Relaxed surfaces of Ca4Se3Sr (I4mm)

Miller indices refer to the conventional cell with roughly a = 4.1 Å, c = 29.2 Å. A slab's termination, or an adsorbate's site, needn't be the most stable one. Unless it was free, the lattice is the bulk crystal's, which may come from another functional.

A (001) slab (Ca4Se3Sr), relaxed in PBEsol with the first 2 atoms held:
8
Lattice="4.1336 0 0 0 4.1336 0 0 0 26.884" pbc="T T F"
Se 0 0 13.586
Ca 2.067 2.067 13.591
Se 0 0 7.671
Ca 2.067 2.067 7.811
Ca 0 0 10.622
Se 2.067 2.067 10.686
Ca 0 0 16.482
Sr 2.067 2.067 19.193

A (001) slab (Ca4Se3Sr), relaxed in PBEsol with the first 2 atoms held:
8
Lattice="4.1336 0 0 0 4.1336 0 0 0 27.06" pbc="T T F"
Ca 0 0 13.533
Se 2.067 2.067 13.469
Ca 0 0 7.697
Sr 2.067 2.067 10.393
Se 0 0 16.412
Ca 2.067 2.067 16.46
Ca 0 0 19.282
Se 2.067 2.067 19.415
